Relaxed surfaces of RbTe2Y20Ge18 (Cmmm)

Miller indices refer to the conventional cell with roughly a = 4.0 Å, b = 117.4 Å, c = 4.3 Å. A slab's termination, or an adsorbate's site, needn't be the most stable one. Unless it was free, the lattice is the bulk crystal's, which may come from another functional.

A (131) slab (72 Ge, 4 Rb, 8 Te and 80 Y atoms), relaxed in r2SCAN with the first 62 atoms held:
164
Lattice="5.8395 0 0 -1.7832 58.7814 0 0 0 27.3758" pbc="T T F"
Y 3.135 9.093 11.547
Y 0.216 11.487 11.726
Ge 3.135 12.049 11.768
Ge 2.92 51.527 11.789
Y 0 52.119 11.833
Ge 4.487 35.378 12.046
Y 2.92 54.38 12.002
Y 1.568 35.95 12.089
Te 0 55.356 12.075
Ge 0.216 19.22 12.302
Y 3.135 19.793 12.345
Y 4.487 38.339 12.267
Ge 1.568 38.912 12.309
Te 1.783 2.777 12.537
Y 0.216 22.183 12.523
Y 4.703 3.753 12.609
Ge 3.135 22.755 12.565
Y 1.783 6.013 12.778
Ge 4.703 6.605 12.822
Ge -1.352 46.083 12.844
Y 1.568 46.645 12.885
Ge 0.216 29.919 13.099
Y 3.135 30.493 13.142
Y -1.352 49.039 13.064
Ge 1.568 49.615 13.107
Y 0.216 32.881 13.32
Ge 1.783 13.764 13.355
Y 4.703 14.333 13.398
Ge 3.135 33.455 13.363
Y 1.783 16.727 13.576
Ge 4.703 17.295 13.618
Rb -1.352 58.349 13.757
Ge 0.216 40.621 13.897
Y 3.135 41.189 13.939
Y 0.216 43.583 14.117
Ge 1.783 24.461 14.152
Y 4.703 25.035 14.195
Ge 3.135 44.152 14.16
Ge 3.351 8.301 14.408
Y 1.783 27.423 14.373
Ge 4.703 27.997 14.416
Y 0.431 8.877 14.451
Y 3.351 11.271 14.629
Ge 0.431 11.833 14.671
Ge 0.216 51.311 14.693
Y 3.135 51.903 14.737
Ge 1.783 35.161 14.95
Y 0.216 54.163 14.905
Y 4.703 35.733 14.992
Te 3.135 55.139 14.978
Ge 3.351 19.004 15.206
Y 0.431 19.577 15.248
Y 1.783 38.123 15.17
Ge -1.137 38.696 15.213
Te 4.918 2.56 15.44
Y 3.351 21.966 15.426
Y 1.999 3.536 15.513
Ge 0.431 22.538 15.469
Y 4.918 5.797 15.682
Ge 1.999 6.389 15.726
Ge 1.783 45.867 15.747
Y -1.137 46.429 15.789
Rb 5.375 0.112 7.083
Ge -0.088 40.939 8.106
Y 2.777 41.61 8.275
Ge 1.476 24.792 8.363
Y -0.147 43.919 8.447
Ge 2.825 44.614 8.381
Y 4.341 25.461 8.533
Ge 3.104 8.66 8.594
Ge 4.386 28.472 8.642
Y 1.411 27.776 8.698
Y 0.133 9.326 8.794
Te 2.787 55.321 8.801
Y 3.009 11.645 8.918
Ge 0.138 12.337 8.873
Ge -0.036 51.629 8.875
Y 2.844 52.202 9.044
Ge 1.469 35.486 9.133
Ge 4.256 39.152 9.219
Y -0.143 54.471 9.183
Y 4.349 36.136 9.259
Te 4.605 3.205 9.361
Ge 3.04 19.337 9.388
Y 1.323 38.507 9.427
Y 0.08 19.986 9.515
Ge -0.017 23.001 9.471
Ge 1.651 6.812 9.633
Y 2.889 22.357 9.682
Y 1.683 3.971 9.768
Ge 1.33 46.218 9.763
Y 4.549 6.303 9.946
Ge 2.882 30.076 10.016
Y 4.243 46.81 10.018
Ge 4.284 49.812 9.995
Y 1.334 49.211 10.215
Ge 4.468 13.94 10.255
Y -0.048 30.676 10.276
Ge -0.03 33.707 10.27
Y 1.536 14.533 10.527
Ge 1.543 17.558 10.525
Y 2.882 33.096 10.459
Rb 1.371 58.562 10.452
Y 4.457 16.945 10.712
Ge 2.912 40.815 11.052
Y -0.022 41.405 11.061
Y 2.904 43.762 11.239
Ge 4.477 24.662 11.309
Y 1.542 25.254 11.317
Ge -0.006 44.359 11.312
Y 4.466 27.61 11.493
Ge 0.222 8.552 11.575
Ge 1.557 28.213 11.565
Ge 3.362 29.703 15.95
Y 1.804 48.799 15.939
Ge -1.13 49.357 15.939
Y 0.453 30.306 16.022
Ge 4.925 13.563 16.204
Y 3.376 32.662 16.198
Ge 0.441 33.254 16.206
Y 2.016 14.158 16.275
Y 4.941 16.514 16.454
Ge 2.006 17.104 16.463
Y 0.463 40.967 16.803
Ge 3.377 40.355 16.988
Y 3.386 43.377 16.983
Y 2.036 24.821 17.056
Ge 4.949 24.209 17.244
Y 4.966 27.24 17.238
Y 3.589 8.723 17.29
Ge 0.455 43.968 17.254
Ge 0.639 8.127 17.511
Y 0.678 11.118 17.497
Ge 2.037 27.84 17.499
Y 0.391 51.587 17.559
Rb 1.597 58.127 17.577
Ge 3.59 11.71 17.75
Y 3.252 53.867 17.718
Y 2.03 35.558 17.833
Ge 3.285 51.055 17.849
Ge -0.904 34.914 18.043
Y -1 37.928 18
Y 3.597 19.411 18.088
Ge 1.879 38.577 18.127
Te 0.326 54.681 18.156
Y 5.071 3.518 18.321
Ge 0.663 18.767 18.295
Y 0.57 21.782 18.257
Ge 3.449 22.432 18.382
Y 2.083 5.753 18.474
Ge 4.959 6.334 18.643
Ge -1.054 45.566 18.639
Y 1.918 46.252 18.597
Te 2.139 2.646 18.707
Y -1.041 48.566 18.721
Y 3.507 30.14 18.817
Ge 0.532 29.444 18.873
Ge 1.828 49.23 18.902
Y 0.577 32.454 18.983
Ge 2.096 13.31 19.135
Y 5.067 14.004 19.07
Y 2.143 16.312 19.242
Ge 3.442 33.123 19.151
Ge 5.007 16.982 19.41

A (131) slab (72 Ge, 4 Rb, 8 Te and 80 Y atoms), relaxed in r2SCAN with the first 60 atoms held:
164
Lattice="5.8395 0 0 -1.7832 58.7814 0 0 0 27.5222" pbc="T T F"
Ge -0.216 30.352 11.651
Y 2.704 30.926 11.694
Ge 1.137 50.048 11.659
Ge 1.352 14.197 11.907
Y 4.272 14.765 11.949
Y -0.216 33.313 11.872
Ge 2.704 33.888 11.914
Y 1.352 17.159 12.128
Ge 4.272 17.727 12.17
Rb 0 0 12.309
Ge -0.216 41.054 12.448
Y 2.704 41.622 12.491
Ge 1.352 24.893 12.704
Y 4.272 25.468 12.747
Y -0.216 44.016 12.669
Ge 2.704 44.584 12.711
Y 1.352 27.856 12.925
Ge 2.92 8.734 12.96
Y 0 9.309 13.003
Ge 4.272 28.43 12.968
Y 2.92 11.703 13.181
Ge 0 12.265 13.223
Ge -0.216 51.744 13.245
Y 2.704 52.336 13.289
Ge 1.352 35.594 13.501
Y 4.272 36.166 13.544
Y -0.216 54.596 13.457
Te 2.704 55.572 13.53
Y 1.352 38.556 13.722
Ge 2.92 19.436 13.757
Y 0 20.009 13.8
Ge 4.272 39.129 13.765
Te 4.487 2.993 13.992
Y 2.92 22.399 13.978
Ge 0 22.971 14.021
Y 1.568 3.969 14.065
Y 4.487 6.23 14.233
Ge 1.568 6.821 14.277
Ge 1.352 46.3 14.299
Y 4.272 46.862 14.341
Y 1.352 49.256 14.519
Ge 2.92 30.135 14.555
Y 0 30.709 14.597
Ge 4.272 49.831 14.562
Ge 4.487 13.981 14.811
Y 2.92 33.097 14.775
Ge 0 33.672 14.818
Y 1.568 14.549 14.853
Y 4.487 16.943 15.032
Ge 1.568 17.511 15.074
Rb 1.352 58.565 15.213
Ge 2.92 40.838 15.352
Y 0 41.406 15.394
Ge 4.487 24.677 15.608
Y 2.92 43.8 15.573
Ge 0 44.368 15.615
Y 1.568 25.252 15.651
Y 4.487 27.639 15.829
Ge 0.216 8.517 15.864
Ge 1.568 28.214 15.871
Te 4.155 3.776 7.823
Ge 2.611 19.779 7.969
Y -0.362 20.449 8.139
Y 1.223 4.6 8.346
Y 2.55 22.761 8.305
Ge -0.315 23.457 8.251
Ge 1.331 7.426 8.491
Ge 1.062 46.635 8.511
Y 4.21 6.811 8.596
Rb 2.583 0.353 8.656
Ge 2.609 30.483 8.743
Y 3.933 47.291 8.674
Y 1.034 49.618 8.825
Ge 4.006 50.304 8.769
Y -0.366 31.17 8.895
Ge 4.173 14.336 8.985
Ge -0.313 34.175 9.015
Y 1.216 14.981 9.124
Ge 1.118 17.991 9.081
Y 2.552 33.475 9.066
Y 4.026 17.344 9.285
Ge 2.611 41.167 9.535
Ge 4.02 25.063 9.619
Ge -0.436 44.831 9.617
Y -0.349 41.817 9.66
Y 2.465 44.187 9.827
Ge -0.2 9.01 9.882
Y 1.092 25.66 9.883
Ge 1.107 28.702 9.875
Ge 2.689 12.565 10.136
Y 4.018 28.074 10.057
Ge 2.547 51.98 10.074
Y 2.69 9.569 10.179
Y -0.234 11.959 10.32
Te -0.326 55.635 10.323
Ge 4.026 35.767 10.403
Y -0.395 52.465 10.438
Y 2.594 54.777 10.63
Y 1.097 36.364 10.673
Ge 1.11 39.39 10.674
Ge -0.225 19.639 10.914
Y 2.681 20.234 10.923
Y 4.023 38.776 10.86
Te 1.417 3.188 11.028
Y 4.327 4.187 11.072
Y -0.237 22.59 11.101
Ge 2.693 23.186 11.172
Y 1.368 6.452 11.337
Ge 4.286 7.016 11.446
Ge 4.057 46.498 11.455
Y 1.13 47.09 11.455
Y 4.041 49.445 11.631
Y 3.151 9.12 15.892
Y 0.222 11.475 16.067
Ge 3.135 12.067 16.068
Ge 2.905 51.549 16.076
Y -0.016 52.113 16.185
Ge 4.498 35.379 16.35
Y 1.589 35.975 16.421
Y 2.864 54.378 16.45
Te -0.064 55.377 16.494
Y 4.511 38.331 16.599
Ge 1.577 38.926 16.608
Y 3.169 19.789 16.662
Ge 0.242 19.175 16.848
Y 0.255 22.201 16.85
Y 4.598 3.788 16.892
Y 1.747 6.1 17.084
Ge 3.166 22.798 17.119
Te 1.678 2.93 17.199
Y 1.586 46.606 17.203
Y -1.338 48.996 17.344
Ge 4.645 6.585 17.448
Ge -1.337 46.001 17.386
Y 3.174 30.491 17.465
Ge 0.245 29.863 17.647
Y 0.26 32.906 17.639
Ge 1.552 49.555 17.641
Y 4.726 14.378 17.695
Ge 1.788 13.734 17.906
Y 1.701 16.748 17.862
Ge 3.171 33.502 17.903
Ge 4.581 17.398 17.987
Y 3.166 41.221 18.237
Ge 0.234 40.574 18.441
Y 0.136 43.584 18.398
Ge 1.665 24.39 18.507
Y 4.64 25.091 18.456
Ge 3.018 44.229 18.537
Y 1.718 27.395 18.627
Y 0.318 8.947 18.698
Ge 3.185 8.261 18.753
Y 3.259 11.274 18.848
Ge 4.583 28.082 18.779
Y 2.982 51.754 18.926
Rb -1.231 58.213 18.866
Ge 0.29 11.931 19.011
Ge 0.021 51.139 19.031
Y 4.642 35.804 19.217
Y 0.129 53.965 19.176
Ge 1.667 35.108 19.271
Y 1.714 38.116 19.383
Ge 4.58 38.786 19.553
Te 3.037 54.789 19.699

A (111) slab (72 Ge, 4 Rb, 8 Te and 80 Y atoms), relaxed in r2SCAN with the first 58 atoms held:
164
Lattice="5.8395 0 0 1.3521 58.637 0 0 0 27.389" pbc="T T F"
Ge 4.487 35.537 11.667
Y 1.568 36.111 11.681
Y 4.487 38.506 11.741
Ge 1.568 39.08 11.755
Ge 4.487 46.269 11.934
Y 1.568 46.833 11.948
Y 4.487 49.233 12.007
Ge 1.568 49.81 12.022
Rb 4.487 58.565 12.239
Ge 0.216 8.683 12.457
Y 3.135 9.26 12.471
Y 6.055 11.66 12.53
Ge 3.135 12.223 12.544
Ge 6.055 19.412 12.723
Y 3.135 19.986 12.737
Y 6.055 22.382 12.797
Ge 3.135 22.955 12.811
Ge 6.055 30.137 12.989
Y 3.135 30.713 13.004
Y 6.055 33.106 13.063
Ge 3.135 33.682 13.077
Ge 6.055 40.866 13.256
Y 3.135 41.436 13.27
Y 6.055 43.835 13.33
Ge 3.135 44.405 13.344
Ge 6.055 51.582 13.522
Y 3.135 52.175 13.537
Y 6.055 54.441 13.593
Te 3.135 55.42 13.617
Te 1.783 3 13.772
Y 4.703 3.979 13.796
Y 1.783 6.245 13.852
Ge 4.703 6.838 13.867
Ge 1.783 14.015 14.045
Y 4.703 14.585 14.059
Y 1.783 16.985 14.119
Ge 4.703 17.554 14.133
Ge 1.783 24.738 14.312
Y 4.703 25.314 14.326
Y 1.783 27.707 14.385
Ge 4.703 28.283 14.4
Ge 1.783 35.465 14.578
Y 4.703 36.038 14.592
Y 1.783 38.434 14.652
Ge 4.703 39.008 14.666
Ge 1.783 46.197 14.845
Y 4.703 46.76 14.859
Y 1.783 49.16 14.918
Ge 4.703 49.737 14.933
Rb 1.783 58.492 15.15
Ge 3.351 8.611 15.367
Y 0.431 9.188 15.382
Y 3.351 11.587 15.441
Ge 0.431 12.151 15.455
Ge 3.351 19.34 15.634
Y 6.271 19.914 15.648
Y 3.351 22.31 15.708
Ge 6.271 22.883 15.722
Te 1.454 3.499 7.563
Y 4.363 4.341 8.054
Ge 4.468 7.172 8.059
Y 1.51 6.563 8.193
Ge 1.471 14.12 8.244
Ge 4.389 17.794 8.341
Y 4.339 14.801 8.381
Y 1.414 17.104 8.431
Ge 1.466 24.813 8.516
Rb 5.719 0.106 8.58
Y 4.33 25.499 8.642
Ge 4.386 28.499 8.607
Y 1.411 27.809 8.699
Ge 1.474 35.53 8.754
Ge 4.397 39.231 8.846
Y 4.338 36.222 8.873
Y 1.421 38.533 8.931
Ge 1.49 46.269 9.025
Y 4.359 46.949 9.137
Ge 4.445 49.955 9.104
Y 1.472 49.272 9.21
Ge 2.941 8.828 9.364
Ge 5.821 12.401 9.47
Y 5.83 9.395 9.641
Ge 2.885 19.45 9.641
Y 2.897 11.79 9.665
Ge 5.802 23.088 9.727
Y 5.795 20.056 9.875
Y 2.874 22.471 9.932
Ge 2.884 30.164 9.902
Ge 5.81 33.807 9.978
Y 5.795 30.771 10.136
Ge 2.896 40.893 10.15
Y 2.882 33.188 10.187
Ge 5.821 44.531 10.239
Ge 2.991 51.69 10.324
Y 5.809 41.5 10.39
Te 5.955 55.346 10.423
Y 2.89 43.915 10.451
Y 5.888 52.183 10.682
Te 4.551 3.053 10.799
Y 1.621 4.051 10.794
Y 3.035 54.5 10.755
Y 4.501 6.33 10.948
Ge 1.583 6.892 11.029
Ge 4.481 14.097 11.192
Y 1.549 14.69 11.179
Y 4.466 17.05 11.236
Ge 1.558 17.641 11.277
Y 1.541 25.403 11.443
Ge 4.474 24.807 11.456
Y 4.463 27.764 11.499
Ge 1.555 28.361 11.542
Ge 3.363 30.059 15.847
Y 6.295 30.656 15.89
Y 3.377 33.017 15.946
Ge 6.284 33.613 15.933
Ge 3.361 40.779 16.112
Y 6.292 41.37 16.153
Y 3.37 43.73 16.21
Ge 6.277 44.323 16.197
Ge 3.335 51.528 16.36
Y 6.257 52.09 16.441
Y 1.883 3.92 16.634
Y 3.297 54.369 16.595
Te 6.207 55.367 16.59
Y 4.87 6.237 16.707
Y 2.029 14.505 16.938
Te 4.803 3.074 16.966
Y 4.949 16.921 16.999
Ge 1.927 6.73 17.065
Ge 4.937 13.889 17.15
Ge 2.022 17.528 17.239
Y 2.037 25.232 17.202
Y 4.963 27.65 17.253
Ge 4.947 24.613 17.411
Ge 2.035 28.257 17.487
Y 2.045 35.949 17.457
Y 4.963 38.364 17.514
Ge 4.956 35.332 17.662
Ge 2.034 38.97 17.748
Y 2.022 46.63 17.724
Y 4.928 49.025 17.748
Ge 4.937 46.019 17.919
Ge 1.978 49.592 18.025
Y 3.447 9.148 18.179
Ge 0.473 8.466 18.285
Y 0.56 11.471 18.252
Ge 3.428 12.151 18.364
Ge 0.522 19.189 18.543
Y 3.497 19.887 18.458
Y 0.58 22.198 18.516
Ge 3.445 22.89 18.635
Y 3.508 30.611 18.691
Y 6.428 32.921 18.747
Ge 6.372 29.922 18.782
Rb 5.039 58.314 18.809
Ge 3.453 33.607 18.873
Ge 6.369 40.626 19.048
Y 3.504 41.317 18.958
Y 6.419 43.619 19.008
Ge 3.447 44.301 19.145
Y 3.408 51.857 19.196
Ge 6.29 51.248 19.33
Y 6.395 54.079 19.335
Te 3.465 54.921 19.826

A (110) slab (54 Ge, 3 Rb, 6 Te and 60 Y atoms), relaxed in r2SCAN with the first 43 atoms held:
123
Lattice="4.2788 0 0 0 58.6526 0 0 0 27.6038" pbc="T T F"
Te 0 55.477 11.711
Te 0 3.041 11.921
Y 0 6.284 12.031
Ge 2.139 8.686 12.113
Y 2.139 11.662 12.214
Ge 0 14.052 12.295
Y 0 17.021 12.395
Ge 2.139 19.412 12.476
Y 2.139 22.381 12.577
Ge 0 24.772 12.658
Y 0 27.741 12.759
Ge 2.139 30.134 12.84
Y 2.139 33.102 12.94
Ge 0 35.496 13.022
Y 0 38.465 13.122
Ge 2.139 40.86 13.203
Y 2.139 43.829 13.304
Ge 0 46.226 13.385
Y 0 49.188 13.486
Ge 2.139 51.573 13.567
Y 2.139 54.432 13.663
Rb 0 58.518 13.802
Y 2.139 3.952 13.94
Ge 2.139 6.81 14.037
Y 0 9.195 14.118
Ge 0 12.158 14.219
Y 2.139 14.555 14.3
Ge 2.139 17.523 14.4
Y 0 19.919 14.482
Ge 0 22.887 14.582
Y 2.139 25.281 14.663
Ge 2.139 28.249 14.764
Y 0 30.642 14.845
Ge 0 33.611 14.946
Y 2.139 36.002 15.027
Ge 2.139 38.972 15.127
Y 0 41.362 15.208
Ge 0 44.331 15.309
Y 2.139 46.722 15.39
Ge 2.139 49.698 15.491
Y 0 52.099 15.572
Te 0 55.343 15.682
Te 0 2.906 15.893
Te 0 3.66 7.688
Y 0 6.73 7.957
Ge 2.139 8.735 8.115
Y 2.139 11.87 8.238
Ge 0 13.961 8.243
Y 0 17.188 8.425
Ge 2.139 19.296 8.416
Rb 0 58.604 8.464
Y 2.139 22.537 8.609
Ge 0 24.646 8.596
Y 0 27.893 8.791
Ge 2.139 30.003 8.778
Y 2.139 33.252 8.973
Ge 0 35.363 8.96
Ge 2.139 40.72 9.14
Y 0 38.61 9.155
Y 2.139 43.959 9.331
Ge 0 46.074 9.321
Y 0 49.276 9.533
Ge 2.139 51.377 9.505
Y 2.139 54.282 9.725
Y 2.139 4.077 9.813
Ge 2.139 6.934 9.987
Y 0 9.372 10.154
Ge 0 12.346 10.217
Y 2.139 14.7 10.291
Ge 2.139 17.684 10.391
Y 0 20.04 10.462
Ge 0 23.036 10.573
Y 2.139 25.395 10.642
Ge 2.139 28.393 10.754
Y 0 30.753 10.823
Ge 0 33.752 10.936
Y 2.139 36.112 11.005
Ge 2.139 39.112 11.119
Y 0 41.471 11.188
Ge 0 44.458 11.296
Y 2.139 46.806 11.369
Ge 2.139 49.78 11.482
Y 0 52.165 11.609
Y 0 6.218 15.994
Ge 2.139 8.603 16.121
Y 2.139 11.578 16.235
Ge 0 13.925 16.307
Y 0 16.912 16.416
Ge 2.139 19.272 16.485
Y 2.139 22.271 16.599
Ge 0 24.631 16.668
Y 0 27.63 16.781
Ge 2.139 29.991 16.849
Y 2.139 32.989 16.962
Ge 0 35.347 17.031
Y 0 38.343 17.142
Ge 2.139 40.699 17.212
Y 2.139 43.683 17.313
Ge 0 46.038 17.387
Y 0 49.011 17.449
Ge 2.139 51.449 17.617
Y 2.139 54.306 17.791
Y 2.139 4.101 17.879
Ge 2.139 7.006 18.099
Y 0 9.107 18.071
Ge 0 12.309 18.283
Y 2.139 14.425 18.272
Y 0 19.773 18.449
Ge 2.139 17.664 18.463
Ge 0 23.02 18.644
Y 2.139 25.131 18.631
Ge 2.139 28.38 18.826
Y 0 30.49 18.813
Ge 0 33.738 19.007
Y 2.139 35.846 18.995
Rb 0 58.432 19.14
Ge 2.139 39.088 19.188
Y 0 41.196 19.179
Ge 0 44.422 19.361
Y 2.139 46.514 19.366
Ge 2.139 49.648 19.488
Y 0 51.653 19.647
Te 0 54.723 19.915
